Relaxed point defects in GeZnIn2N4 (Pmn21)

Each is one defect in a periodic cell, named by the atoms that it adds and removes. Nearby atoms may have rearranged, and its site needn't be the most stable one. Unless it was free, the lattice is the bulk crystal's, which may come from another functional.

One N vacancy (Ge8In16N31Zn8, charge +3), relaxed in r2SCAN+rVV10:
63
Lattice="6.7227 5.7975 -5.4442 6.7227 -5.7975 -5.4442 -6.7227 5.7975 -5.4442" pbc="T T T"
N 4.95 3.944 -14.156
N 8.5 3.959 -14.16
Ge 3.389 4.821 -13.593
Zn 6.725 4.861 -13.632
N 3.371 4.88 -11.732
N 6.72 5.041 -11.596
N 5.137 1.819 -11.467
N 8.3 1.844 -11.452
N 1.595 7.658 -11.46
N 1.574 1.853 -11.405
Zn 3.383 0.893 -10.92
Zn 10.092 0.949 -10.892
Ge 6.715 0.999 -10.882
In 5.01 3.849 -10.892
In 8.397 3.911 -10.861
In 1.651 3.966 -10.922
Zn 3.281 6.709 -10.881
Ge 0.044 6.786 -10.88
In 1.674 9.724 -10.878
N -0.026 0.906 -9.016
N 6.732 0.913 -9.025
N 0.008 6.718 -9.02
N 3.411 0.742 -8.86
N 10.076 0.732 -8.877
N 3.367 6.546 -8.867
N 8.505 -1.863 -8.701
N 4.93 -1.842 -8.707
N 8.496 3.948 -8.72
N -1.788 3.954 -8.732
N 1.774 3.977 -8.715
N 4.952 3.955 -8.744
In 1.732 1.896 -8.55
Ge 3.349 -0.982 -8.15
Zn 6.691 -0.906 -8.153
In -1.716 1.884 -8.203
In 5.067 1.887 -8.161
In 8.417 1.869 -8.17
Ge -3.371 4.802 -8.157
Ge 3.383 4.822 -8.173
Zn -0.027 4.886 -8.179
In -1.673 7.671 -8.167
In 1.688 7.676 -8.163
Zn 6.733 4.834 -8.149
N 3.338 -0.909 -6.283
N -3.365 4.871 -6.299
N 3.397 4.861 -6.307
N -0.028 5.048 -6.157
N 6.704 -0.735 -6.145
N 6.726 5.043 -6.148
N 5.131 -3.956 -5.996
N -1.626 1.878 -6.031
N 5.198 1.872 -6.016
Ge 6.699 -4.838 -5.458
In 5.063 -1.897 -5.439
In 5.076 3.925 -5.414
In -1.69 3.952 -5.409
Zn 3.733 0.749 -5.342
Ge -0.365 0.797 -5.317
In 1.693 4.246 -5.33
N -0.014 0.937 -3.551
N 3.355 0.749 -3.42
In -1.732 1.903 -2.683
In 1.707 1.866 -2.688

One N vacancy (Ge8In16N31Zn8, charge -3), loosely relaxed in r2SCAN+rVV10:
63
Lattice="6.7227 5.7975 -5.4442 6.7227 -5.7975 -5.4442 -6.7227 5.7975 -5.4442" pbc="T T T"
N 4.941 3.96 -14.18
N 8.499 3.954 -14.16
Zn 6.715 4.915 -13.611
N 3.349 4.82 -11.732
N 6.682 5.098 -11.59
N 1.58 1.817 -11.5
N 5.19 1.797 -11.461
N 8.301 1.881 -11.424
N 1.586 7.637 -11.45
Zn 3.356 0.921 -10.917
Ge 6.77 0.913 -10.878
Zn 10.071 0.93 -10.877
Ge 0.009 0.985 -10.867
In 1.659 3.865 -10.876
In 5.069 3.909 -10.885
In 8.357 3.995 -10.887
Zn 3.291 6.666 -10.875
Ge 0.038 6.764 -10.874
In 1.678 9.715 -10.88
N 6.725 0.923 -9.011
N 0.049 0.969 -9
N 0.002 6.714 -9.002
N 3.353 0.74 -8.914
N 10.089 0.746 -8.854
N 3.332 6.549 -8.855
N 4.932 -1.843 -8.714
N 8.483 -1.839 -8.722
N 1.785 3.928 -8.738
N 4.925 3.942 -8.728
N -1.776 3.962 -8.732
N 8.502 3.951 -8.726
Ge 3.358 -0.958 -8.168
Ge 10.068 -0.991 -8.158
Zn 6.73 -0.931 -8.176
In -1.677 1.876 -8.156
In 5.009 1.864 -8.181
In 8.42 1.873 -8.162
Ge 3.345 4.822 -8.153
Zn 6.7 4.885 -8.167
In -1.708 7.677 -8.174
Zn 0.032 4.855 -8.142
In 1.684 7.681 -8.135
In 1.744 1.865 -7.921
N 3.342 -0.819 -6.289
N -3.351 4.867 -6.303
N 3.363 4.941 -6.302
N 6.73 -0.759 -6.135
N 0.114 4.956 -6.102
N 6.728 5.044 -6.131
N 5.138 -3.928 -5.985
N -1.812 1.85 -6.009
N 5.26 1.869 -6.04
Ge -0.079 1.146 -5.524
Zn 3.413 1.109 -5.499
In 1.823 3.572 -5.47
In 5.03 3.931 -5.46
In 5.028 -1.84 -5.443
In -1.641 3.912 -5.444
N -0.052 0.9 -3.598
N 3.352 0.746 -3.462
In 1.651 1.865 -2.772
Ge 3.364 -0.978 -2.724
In -1.706 1.867 -2.706

One N vacancy (Ge8In16N31Zn8, charge +1), loosely relaxed in r2SCAN+rVV10:
63
Lattice="6.7227 5.7975 -5.4442 6.7227 -5.7975 -5.4442 -6.7227 5.7975 -5.4442" pbc="T T T"
N 4.936 3.951 -14.17
N 8.509 3.951 -14.17
Zn 6.722 4.874 -13.621
N 3.377 4.873 -11.742
N 6.722 5.031 -11.585
N 1.583 1.83 -11.467
N 5.155 1.808 -11.448
N 8.29 1.808 -11.449
N 1.586 7.645 -11.427
Zn 3.35 0.906 -10.885
Zn 10.096 0.907 -10.886
In 1.688 3.902 -10.914
In 5.053 3.919 -10.871
In 8.391 3.919 -10.871
Zn 3.37 6.727 -10.885
Ge 0 6.785 -10.878
In 1.703 9.726 -10.882
Ge 6.723 1.009 -10.816
N 0 0.925 -9.023
N 6.723 0.945 -8.972
N 0 6.725 -8.998
N 3.359 0.756 -8.86
N 10.087 0.756 -8.86
N 3.36 6.548 -8.858
N 4.957 -1.827 -8.742
N 8.49 -1.828 -8.742
N -1.773 3.943 -8.73
N 1.774 3.943 -8.729
N 4.923 3.948 -8.714
N 8.522 3.949 -8.714
Zn 0.002 4.82 -8.446
Ge 3.365 -0.976 -8.172
Ge 10.08 -0.976 -8.172
In -1.686 1.86 -8.154
In 1.686 1.859 -8.155
Ge -3.348 4.827 -8.152
Ge 3.349 4.826 -8.152
Zn 6.723 4.877 -8.158
In -1.699 7.681 -8.169
In 1.699 7.681 -8.169
Zn 6.723 -0.917 -8.128
In 5.01 1.88 -8.132
In 8.436 1.88 -8.132
N 3.346 -0.925 -6.298
N -3.283 4.852 -6.279
N 3.283 4.853 -6.28
N 6.723 -0.754 -6.104
N 6.723 5.027 -6.131
N 5.14 -3.967 -6.024
N 5.137 1.847 -5.983
N -1.564 1.868 -5.995
N 1.563 1.868 -5.996
In 5.035 -1.895 -5.469
In -1.52 3.982 -5.466
In 1.521 3.981 -5.467
Ge 6.723 -4.828 -5.446
Zn 3.352 0.928 -5.441
Ge 0 0.967 -5.434
In 5.02 3.928 -5.437
N 0 0.911 -3.572
N 3.363 0.75 -3.414
In -1.686 1.886 -2.746
In 1.687 1.885 -2.746

One N vacancy (Ge8In16N31Zn8, charge -1), loosely relaxed in r2SCAN+rVV10:
63
Lattice="6.7227 5.7975 -5.4442 6.7227 -5.7975 -5.4442 -6.7227 5.7975 -5.4442" pbc="T T T"
N 4.98 3.98 -14.183
N 8.469 3.981 -14.186
Ge 3.391 4.851 -13.606
Zn 6.724 4.794 -13.54
N 3.367 4.877 -11.744
N 6.723 5.052 -11.557
N 1.582 1.849 -11.494
N 1.582 7.637 -11.459
N 5.141 1.852 -11.44
N 8.303 1.853 -11.441
Zn 3.333 0.937 -10.895
Zn 10.111 0.938 -10.897
Ge -0.008 0.965 -10.859
Ge 6.722 0.988 -10.873
In 1.674 3.907 -10.897
In 5.042 3.928 -10.863
In 8.405 3.928 -10.863
Zn 3.361 6.719 -10.893
Ge 0.001 6.777 -10.888
In 1.665 9.719 -10.919
N 6.724 0.953 -9
N 0.001 6.742 -9.018
N 3.334 6.533 -8.868
N 3.246 0.797 -8.847
N 10.203 0.795 -8.848
N 4.917 -1.8 -8.737
N 8.53 -1.802 -8.733
N -1.761 3.918 -8.735
N 1.764 3.919 -8.733
N 4.924 3.949 -8.718
N 8.523 3.949 -8.718
Ge 3.334 -0.945 -8.163
Zn 6.723 -0.905 -8.163
In -1.45 1.819 -8.16
In 4.979 1.872 -8.169
In 8.471 1.871 -8.171
Ge -3.331 4.801 -8.159
Ge 3.334 4.802 -8.159
Zn 0.001 4.88 -8.183
Zn 6.723 4.872 -8.187
In -1.693 7.676 -8.155
In 1.695 7.678 -8.156
In 1.46 1.822 -8.149
N 3.355 -0.917 -6.301
N -3.353 4.881 -6.294
N 3.354 4.881 -6.293
N 6.722 5.024 -6.177
N 5.131 -3.945 -6.057
N 6.723 -0.748 -6.136
N 0.001 5.068 -6.15
N -1.596 1.849 -5.956
N 5.142 1.839 -6.013
N 1.599 1.851 -5.947
In 5.048 -1.888 -5.455
In 5.057 3.921 -5.472
Zn 3.364 0.922 -5.445
Ge 0.001 0.999 -5.414
In -1.664 3.929 -5.45
In 1.665 3.931 -5.446
N -0.001 0.925 -3.556
N 3.389 0.735 -3.42
In -1.708 1.89 -2.752
In 1.706 1.888 -2.747

One N vacancy (Ge8In16N31Zn8, charge +2, atomic moments summing to 0.6 μB), relaxed in r2SCAN+rVV10:
63
Lattice="6.7227 5.7975 -5.4442 6.7227 -5.7975 -5.4442 -6.7227 5.7975 -5.4442" pbc="T T T"
N 4.946 3.947 -14.165
N 8.502 3.961 -14.165
Zn 6.72 4.872 -13.636
N 3.358 4.861 -11.751
N 6.735 5.07 -11.603
N 8.303 1.848 -11.456
N 1.599 7.656 -11.453
N 1.576 1.85 -11.441
N 5.154 1.831 -11.44
Zn 3.357 0.931 -10.879
Zn 10.066 0.911 -10.891
Ge 0.003 0.976 -10.881
Ge 6.739 0.972 -10.877
In 1.664 3.923 -10.883
In 5.038 3.898 -10.898
In 8.391 3.916 -10.867
Zn 3.304 6.692 -10.89
Ge 0.042 6.774 -10.885
In 1.673 9.728 -10.882
N -0.011 0.935 -9.001
N 6.728 0.914 -9.017
N 0.001 6.725 -9.022
N 10.067 0.737 -8.874
N 3.364 6.549 -8.868
N 8.503 -1.874 -8.762
N 3.352 0.773 -8.826
N 4.928 -1.834 -8.716
N -1.795 3.958 -8.733
N 1.775 3.97 -8.707
N 4.954 3.968 -8.745
N 8.496 3.955 -8.719
Ge 3.35 -0.972 -8.153
Ge 10.085 -0.986 -8.178
Zn 6.72 -0.921 -8.175
In -1.727 1.882 -8.199
In 1.683 1.902 -8.221
In 5.054 1.891 -8.184
In 8.411 1.873 -8.166
Ge -3.371 4.817 -8.156
Ge 3.378 4.826 -8.166
Zn -0.026 4.892 -8.175
Zn 6.731 4.864 -8.159
In 1.688 7.68 -8.167
In -1.677 7.677 -8.146
N 3.348 -0.916 -6.282
N 3.364 4.846 -6.298
N -3.372 4.902 -6.294
N 6.726 -0.752 -6.146
N -0.014 5.032 -6.149
N 6.726 5.053 -6.141
N 5.134 -3.969 -5.997
N -1.649 1.872 -6.025
N 5.202 1.87 -6.03
In 1.663 3.951 -5.459
In 5.069 -1.903 -5.445
Zn 3.7 0.775 -5.361
Ge -0.207 0.921 -5.398
In 5.07 3.93 -5.426
In -1.7 3.956 -5.426
N -0.009 0.942 -3.578
N 3.359 0.759 -3.425
In -1.717 1.897 -2.699
In 1.699 1.871 -2.695

One Zn vacancy (Ge8In16N32Zn7, charge -2), loosely relaxed in r2SCAN+rVV10:
63
Lattice="6.7227 5.7975 -5.4442 6.7227 -5.7975 -5.4442 -6.7227 5.7975 -5.4442" pbc="T T T"
N 4.928 3.912 -14.134
N 8.521 3.911 -14.134
Zn 6.725 4.851 -13.613
N 3.346 4.867 -11.74
N 6.724 5.056 -11.585
N 1.566 1.87 -11.451
N 1.602 7.649 -11.489
N 5.139 1.848 -11.424
N 8.309 1.848 -11.425
Zn 3.341 0.923 -10.889
Zn 10.108 0.924 -10.889
Ge 0.002 0.983 -10.881
Ge 6.725 0.96 -10.855
In 5.047 3.926 -10.894
In 8.403 3.927 -10.895
Zn 3.362 6.715 -10.89
In 1.646 3.959 -10.811
In 1.671 9.697 -10.843
N 0.001 6.845 -9.093
N 0.002 0.91 -9.012
N 6.724 0.952 -8.983
N 3.357 0.727 -8.866
N 10.091 0.728 -8.866
N 3.391 6.54 -8.86
N 4.945 -1.842 -8.77
N 8.505 -1.842 -8.77
N -1.974 3.851 -8.751
N 1.979 3.85 -8.751
N 5.026 3.973 -8.735
N 8.425 3.973 -8.737
Ge 3.377 -0.995 -8.161
Ge 10.072 -0.994 -8.161
Zn 6.725 -0.917 -8.192
In -1.689 1.874 -8.158
In 1.692 1.874 -8.158
In 5.013 1.895 -8.191
In 8.435 1.896 -8.191
Ge 3.424 4.798 -8.168
Zn 6.726 4.899 -8.145
In -1.665 7.578 -8.141
In 1.668 7.577 -8.142
N 3.381 -0.93 -6.295
N -3.404 4.879 -6.295
N 3.408 4.879 -6.295
N 6.725 -0.735 -6.164
N 6.725 5.04 -6.108
N 0.002 5.076 -6.099
N 5.16 -3.928 -6.008
N -1.578 1.843 -5.999
N 1.582 1.843 -5.998
N 5.124 1.852 -6.045
Ge 6.725 1.008 -5.459
In -1.648 3.956 -5.525
In 1.653 3.956 -5.525
In 5.081 -1.839 -5.367
Zn 3.365 0.918 -5.446
Ge 0.002 0.985 -5.428
In 5.056 3.9 -5.399
N 0.002 0.948 -3.561
N 3.335 0.743 -3.416
Ge 3.303 -0.999 -2.724
In -1.692 1.907 -2.721
In 1.695 1.907 -2.721

One Zn vacancy (Ge8In16N32Zn7, charge -1, atomic moments summing to 0.7 μB), loosely relaxed in r2SCAN+rVV10:
63
Lattice="6.7227 5.7975 -5.4442 6.7227 -5.7975 -5.4442 -6.7227 5.7975 -5.4442" pbc="T T T"
N 4.931 3.915 -14.134
N 8.518 3.917 -14.135
Zn 6.724 4.85 -13.614
N 3.354 4.875 -11.738
N 6.725 5.062 -11.587
N 1.6 7.647 -11.486
N 5.139 1.845 -11.425
N 8.31 1.846 -11.425
N 1.569 1.869 -11.449
Zn 3.343 0.928 -10.888
Zn 10.106 0.928 -10.888
Ge 0.002 0.984 -10.884
Ge 6.725 0.956 -10.867
In 5.054 3.923 -10.908
In 8.396 3.924 -10.907
In 1.65 3.959 -10.852
Zn 3.36 6.722 -10.887
In 1.666 9.694 -10.841
N 0.003 6.814 -9.082
N 0.002 0.913 -9.013
N 6.725 0.943 -8.993
N 3.361 0.734 -8.866
N 10.088 0.732 -8.866
N 3.388 6.551 -8.857
N 4.945 -1.833 -8.761
N 8.504 -1.835 -8.76
N -2.041 3.816 -8.784
N 2.046 3.816 -8.786
N 5.015 3.962 -8.742
N 8.432 3.962 -8.742
Ge 3.372 -0.992 -8.161
Ge 10.078 -0.993 -8.161
Zn 6.724 -0.916 -8.192
In 5.025 1.882 -8.184
In 8.426 1.882 -8.185
In -1.689 1.844 -8.141
In 1.691 1.844 -8.14
Ge 3.446 4.833 -8.145
Zn 6.724 4.908 -8.142
In -1.656 7.586 -8.141
In 1.66 7.588 -8.141
N 3.373 -0.922 -6.294
N -3.401 4.879 -6.284
N 3.404 4.879 -6.284
N 6.724 -0.733 -6.16
N 6.724 5.043 -6.115
N 0.002 5.071 -6.133
N 5.157 -3.928 -6.005
N -1.578 1.85 -5.991
N 1.582 1.849 -5.991
N 5.127 1.85 -6.041
In -1.645 3.96 -5.508
In 1.648 3.959 -5.506
In 5.076 -1.839 -5.405
Zn 3.367 0.924 -5.443
Ge 0.002 0.988 -5.424
Ge 6.725 1.01 -5.45
In 5.06 3.897 -5.396
N 0.002 0.944 -3.556
N 3.338 0.753 -3.412
Ge 3.281 -0.966 -2.701
In -1.69 1.915 -2.721
In 1.694 1.914 -2.721

One Ge vacancy (Ge7In16N32Zn8, charge -4), loosely relaxed in r2SCAN+rVV10:
63
Lattice="6.7227 5.7975 -5.4442 6.7227 -5.7975 -5.4442 -6.7227 5.7975 -5.4442" pbc="T T T"
N 4.9 3.938 -14.152
N 8.547 3.939 -14.152
Zn 6.724 4.876 -13.544
N 3.362 4.952 -11.745
N 5.193 1.833 -11.487
N 8.253 1.833 -11.487
N 6.723 4.99 -11.503
N 1.898 1.966 -11.413
N 1.594 7.693 -11.385
Zn 3.437 0.923 -10.892
Zn 10.008 0.922 -10.892
Ge 6.723 0.973 -10.873
In 1.667 3.931 -10.897
In 4.996 3.89 -10.924
In 8.45 3.891 -10.924
Ge 0.001 6.819 -10.867
Zn 3.393 6.766 -10.892
In 1.59 9.895 -10.868
N 0 0.784 -8.975
N 6.723 0.96 -8.995
N 0.001 6.735 -8.998
N 3.429 0.74 -8.861
N 10.018 0.74 -8.861
N 3.397 6.53 -8.872
N 4.876 3.915 -8.787
N 8.572 3.915 -8.787
N 4.965 -1.877 -8.73
N 8.482 -1.877 -8.731
N -1.75 3.967 -8.719
N 1.752 3.967 -8.719
In -1.632 1.817 -8.34
In 1.633 1.817 -8.341
Zn 6.724 4.831 -8.258
Ge 3.402 -0.979 -8.154
Ge 10.045 -0.979 -8.155
Zn 6.724 -0.919 -8.183
Ge -3.338 4.805 -8.164
Ge 3.34 4.805 -8.164
In -1.733 7.663 -8.19
In 1.735 7.663 -8.19
In 5.028 1.899 -8.09
In 8.419 1.899 -8.091
Zn 0.001 4.876 -8.141
N 3.362 -0.845 -6.3
N -3.33 4.849 -6.298
N 3.331 4.849 -6.298
N 6.723 4.963 -6.347
N 6.724 -0.7 -6.148
N -1.572 1.835 -6.079
N 1.572 1.835 -6.08
N 0.001 5.031 -6.1
N 4.823 -3.83 -5.97
N 5.13 1.896 -5.94
In 5.057 -1.866 -5.453
Ge 0.001 0.977 -5.478
Zn 3.331 0.969 -5.448
In -1.675 3.864 -5.439
In 1.676 3.863 -5.44
In 5.134 4.098 -5.423
N 0.001 0.932 -3.606
N 3.328 0.733 -3.427
In -1.64 1.811 -2.557
In 1.642 1.811 -2.557

One Ge vacancy (Ge7In16N32Zn8, charge -3, atomic moments summing to 0.7 μB), loosely relaxed in r2SCAN+rVV10:
63
Lattice="6.7227 5.7975 -5.4442 6.7227 -5.7975 -5.4442 -6.7227 5.7975 -5.4442" pbc="T T T"
N 4.899 3.938 -14.132
N 8.549 3.938 -14.132
Zn 6.723 4.874 -13.534
N 3.346 4.943 -11.73
N 5.187 1.841 -11.462
N 8.259 1.842 -11.462
N 1.872 1.927 -11.461
N 6.723 4.996 -11.497
N 1.581 7.708 -11.402
Zn 3.42 0.934 -10.892
Zn 10.025 0.934 -10.892
Ge 6.723 0.977 -10.863
In 1.654 3.889 -10.904
In 4.996 3.903 -10.911
In 8.45 3.904 -10.911
Ge 0.001 6.817 -10.863
Zn 3.387 6.765 -10.899
In 1.677 9.846 -10.822
N 0.001 0.765 -8.985
N 6.724 0.96 -8.988
N 0.001 6.744 -8.995
N 3.415 0.743 -8.858
N 10.032 0.743 -8.858
N 3.381 6.531 -8.884
N 4.913 3.939 -8.755
N 8.535 3.939 -8.756
N 4.968 -1.851 -8.747
N 8.48 -1.851 -8.748
N -1.76 3.956 -8.724
N 1.761 3.956 -8.724
In -1.625 1.812 -8.326
In 1.626 1.812 -8.325
Zn 6.724 4.894 -8.286
Zn 6.724 -0.915 -8.177
Ge -3.339 4.812 -8.169
Ge 3.341 4.811 -8.17
Zn 0.001 4.874 -8.159
In -1.731 7.658 -8.162
In 1.732 7.658 -8.162
Ge 3.409 -0.974 -8.142
Ge 10.038 -0.974 -8.142
In 5.025 1.897 -8.111
In 8.422 1.897 -8.111
N 3.377 -0.855 -6.286
N 6.724 4.818 -6.336
N -3.327 4.862 -6.301
N 3.328 4.862 -6.302
N 6.723 -0.702 -6.139
N -1.575 1.839 -6.068
N 1.576 1.839 -6.067
N 0.001 5.047 -6.123
N 4.851 -3.869 -6.016
N 5.143 1.911 -5.958
In 5.069 -1.906 -5.46
Ge 0 0.981 -5.479
Zn 3.337 0.967 -5.455
In -1.658 3.878 -5.453
In 1.66 3.878 -5.454
In 5.048 4.05 -5.378
N 0.001 0.957 -3.605
N 3.344 0.733 -3.44
In -1.666 1.849 -2.611
In 1.668 1.849 -2.612

One In vacancy (Ge8In15N32Zn8, charge -3), loosely relaxed in r2SCAN+rVV10:
63
Lattice="6.7227 5.7975 -5.4442 6.7227 -5.7975 -5.4442 -6.7227 5.7975 -5.4442" pbc="T T T"
N 8.524 3.905 -14.155
N 4.924 3.958 -14.157
Zn 6.801 4.97 -13.623
N 3.323 4.847 -11.729
N 1.555 1.835 -11.581
N 6.72 5.042 -11.587
N 1.577 7.643 -11.451
N 8.293 1.838 -11.433
N 5.133 1.858 -11.45
Zn 3.282 0.92 -10.875
Ge 0.021 0.965 -10.866
Ge 6.697 0.988 -10.854
In 5.043 3.934 -10.891
In 8.398 3.931 -10.907
Zn 3.369 6.704 -10.905
In 1.664 9.716 -10.858
Zn 10.101 0.92 -10.848
In 1.675 3.822 -10.764
N 0.041 0.9 -9.06
N 6.685 0.981 -8.988
N -0.023 6.761 -9.026
N 3.341 0.696 -8.932
N 3.38 6.585 -8.873
N 8.499 -1.781 -8.805
N 10.109 0.79 -8.816
N 4.971 -1.865 -8.713
N 4.919 3.95 -8.736
N -1.78 3.952 -8.736
N 1.759 4.038 -8.673
N 8.51 3.951 -8.748
Ge 10.061 -0.962 -8.16
Ge 3.364 -0.943 -8.19
Zn 6.741 -0.898 -8.171
In -1.545 1.871 -8.185
In 4.861 1.866 -8.184
In 8.41 1.885 -8.163
Ge -3.354 4.808 -8.159
Ge 3.33 4.832 -8.183
Zn 6.703 4.844 -8.161
Zn 0.02 4.882 -8.183
In 1.692 7.642 -8.153
In -1.712 7.683 -8.153
N 3.38 -0.949 -6.308
N -3.367 4.837 -6.298
N 3.385 4.909 -6.301
N 6.726 5.017 -6.153
N 6.758 -0.766 -6.128
N -0.031 5.075 -6.14
N 5.14 -3.953 -5.998
N -1.568 1.841 -6.014
N 5.144 1.846 -6.02
N 1.613 1.829 -5.701
In 1.663 3.887 -5.598
Zn 3.346 0.911 -5.489
Ge 6.719 0.972 -5.45
In 5.072 -1.879 -5.449
Ge 0.025 0.983 -5.427
In -1.67 3.916 -5.422
In 5.048 3.925 -5.426
N -0.058 0.86 -3.547
N 3.383 0.728 -3.412
In 1.671 1.908 -2.883
In -1.684 1.874 -2.693

One In vacancy (Ge8In15N32Zn8, charge -2, atomic moments summing to 0.7 μB), loosely relaxed in r2SCAN+rVV10:
63
Lattice="6.7227 5.7975 -5.4442 6.7227 -5.7975 -5.4442 -6.7227 5.7975 -5.4442" pbc="T T T"
N 8.505 3.895 -14.157
N 4.934 3.965 -14.163
Zn 6.78 4.915 -13.608
N 3.331 4.857 -11.735
N 1.572 1.848 -11.582
N 6.718 5.043 -11.583
N 1.576 7.635 -11.458
N 8.29 1.84 -11.422
N 5.124 1.857 -11.442
Zn 3.285 0.925 -10.925
Zn 10.1 0.922 -10.855
Ge 0.047 0.969 -10.908
Ge 6.693 0.987 -10.856
In 5.04 3.939 -10.885
In 8.389 3.93 -10.888
Zn 3.368 6.708 -10.902
In 1.663 9.7 -10.867
In 1.678 3.85 -10.778
N 0.057 0.86 -9.07
N 3.341 0.671 -8.962
N 6.661 0.978 -8.984
N -0.026 6.758 -9.027
N 3.38 6.59 -8.869
N 8.505 -1.768 -8.805
N 10.138 0.799 -8.822
N 4.955 -1.838 -8.715
N -1.775 3.952 -8.729
N 1.76 4.022 -8.682
N 4.916 3.957 -8.732
N 8.509 3.95 -8.735
Ge 3.336 -0.99 -8.169
Ge 10.071 -0.955 -8.16
Zn 6.744 -0.895 -8.167
In -1.534 1.887 -8.17
In 4.863 1.891 -8.172
In 8.412 1.879 -8.168
Ge -3.354 4.807 -8.152
Ge 3.321 4.835 -8.184
Zn 0.023 4.88 -8.185
Zn 6.704 4.85 -8.161
In -1.708 7.685 -8.154
In 1.684 7.628 -8.145
N 3.37 -0.95 -6.302
N -3.366 4.838 -6.288
N 3.382 4.914 -6.304
N 6.751 -0.764 -6.132
N 6.727 5.017 -6.147
N -0.03 5.075 -6.141
N 5.156 -3.95 -5.981
N -1.562 1.84 -6.012
N 5.137 1.843 -6.02
N 1.616 1.829 -5.701
In 1.665 3.891 -5.597
Zn 3.348 0.91 -5.475
Ge 6.718 0.972 -5.451
In 5.072 -1.869 -5.44
Ge 0.027 0.982 -5.42
In -1.663 3.912 -5.43
In 5.039 3.924 -5.437
N -0.061 0.873 -3.539
N 3.386 0.727 -3.404
In 1.677 1.916 -2.898
In -1.69 1.881 -2.689

One interstitial N atom (Ge8In16N33Zn8, charge +1, atomic moments summing to 1.5 μB), loosely relaxed in r2SCAN+rVV10:
65
Lattice="6.7227 5.7975 -5.4442 6.7227 -5.7975 -5.4442 -6.7227 5.7975 -5.4442" pbc="T T T"
N 4.932 3.988 -14.171
N 8.501 3.95 -14.176
Zn 6.703 4.862 -13.624
N 3.348 4.9 -11.759
N 6.704 5.07 -11.607
N 1.582 1.839 -11.513
N 5.13 1.877 -11.456
N 8.302 1.862 -11.467
N 1.566 7.659 -11.454
In 1.563 3.935 -11.267
Zn 3.353 0.945 -10.918
Ge 6.717 1.015 -10.902
Zn 10.088 0.98 -10.874
In 8.37 3.94 -10.908
In 5.035 3.95 -10.893
Zn 3.339 6.735 -10.906
In 1.669 9.734 -10.883
N 1.125 4.067 -9.119
N -0.013 0.926 -9.03
N 6.72 0.964 -9.047
N -0.049 6.807 -9.041
N 3.405 0.71 -8.9
N 10.082 0.802 -8.866
N 3.364 6.552 -8.871
N 4.944 -1.853 -8.768
N -1.879 3.967 -8.752
N 8.474 3.966 -8.752
N 8.497 -1.811 -8.745
N 5.064 3.973 -8.729
N 2.214 3.687 -8.542
Zn 6.669 -0.87 -8.261
Ge 3.378 -1.01 -8.18
Ge 10.087 -0.925 -8.195
In -1.684 1.91 -8.175
In 5.03 1.89 -8.179
In 8.401 1.902 -8.168
Zn 6.782 4.9 -8.16
In -1.742 7.732 -8.158
In 1.677 7.667 -8.172
In 1.706 1.592 -8.063
Ge 3.621 4.915 -8.075
Zn -0.323 5.055 -8.138
N 3.336 -0.907 -6.318
N -3.379 4.895 -6.307
N 6.619 -0.671 -6.244
N 3.411 4.932 -6.247
N -0.015 5.077 -6.171
N 6.73 5.069 -6.142
N 5.151 -3.918 -6.009
N -1.601 1.86 -6.019
N 1.562 1.855 -5.968
N 5.113 1.886 -6.026
Ge 6.728 -4.798 -5.455
Ge 6.693 1.019 -5.467
In -1.69 3.935 -5.471
In 1.674 3.958 -5.49
In 5.025 -1.843 -5.449
Zn 3.381 0.925 -5.446
Ge -0.039 0.987 -5.435
In 5.087 3.936 -5.417
N -0.025 0.934 -3.578
N 3.359 0.763 -3.439
In 1.684 1.877 -2.803
Ge 3.299 -0.959 -2.724
In -1.681 1.913 -2.718

One interstitial N atom (Ge8In16N33Zn8, charge +3), loosely relaxed in r2SCAN+rVV10:
65
Lattice="6.7227 5.7975 -5.4442 6.7227 -5.7975 -5.4442 -6.7227 5.7975 -5.4442" pbc="T T T"
N 8.485 3.917 -14.171
N 4.962 3.964 -14.194
Ge 3.408 4.86 -13.633
Zn 6.718 4.531 -13.511
N 3.389 4.906 -11.759
N 1.64 1.829 -11.704
N 6.718 5.071 -11.611
N 1.557 7.649 -11.464
N 5.126 1.861 -11.434
N 8.29 1.858 -11.442
In 1.591 3.924 -11.411
Zn 3.321 0.939 -10.92
Zn 10.07 0.933 -10.901
Ge 6.707 1 -10.884
In 5.024 3.92 -10.855
Zn 3.308 6.729 -10.911
In 1.649 9.713 -10.885
In 8.38 3.923 -10.839
N 1.055 3.126 -9.324
N 0.376 1.962 -9.189
N 6.723 0.932 -9.031
N -0.039 6.726 -9.034
N 3.356 0.659 -8.889
N 10.172 0.788 -8.884
N 3.269 6.469 -8.898
N 4.941 -1.93 -8.744
N 8.517 -1.795 -8.706
N 4.916 3.913 -8.703
N -1.899 3.964 -8.744
N 8.427 3.955 -8.688
N 1.869 3.447 -8.367
Ge 3.392 -1.079 -8.184
Zn 6.658 -0.898 -8.24
In 5.016 1.832 -8.174
In 8.423 1.861 -8.176
In -1.686 1.956 -8.138
Ge 3.386 4.795 -8.138
Zn 6.692 4.85 -8.069
Zn -0.377 5.049 -8.093
In 1.652 7.617 -8.145
In -1.737 7.692 -8.135
In 1.813 1.283 -7.639
N 3.3 -0.899 -6.325
N -3.39 4.871 -6.267
N 3.323 4.882 -6.299
N 6.614 -0.696 -6.212
N -0.038 5.061 -6.155
N 5.117 -3.908 -6.002
N -1.607 1.844 -6.011
N 5.132 1.884 -6.018
N 6.709 5.133 -5.985
Ge 6.776 -4.656 -5.607
N 1.544 1.804 -5.65
Ge 6.703 0.999 -5.462
In 5.029 3.946 -5.458
In 5.004 -1.839 -5.442
Zn 3.5 0.875 -5.358
In -1.704 3.92 -5.44
In 1.629 3.953 -5.45
Ge -0.113 0.945 -5.336
N -0.12 0.843 -3.499
N 3.391 0.721 -3.399
In 1.67 1.845 -2.972
Ge 3.275 -0.977 -2.676
In -1.785 1.821 -2.701
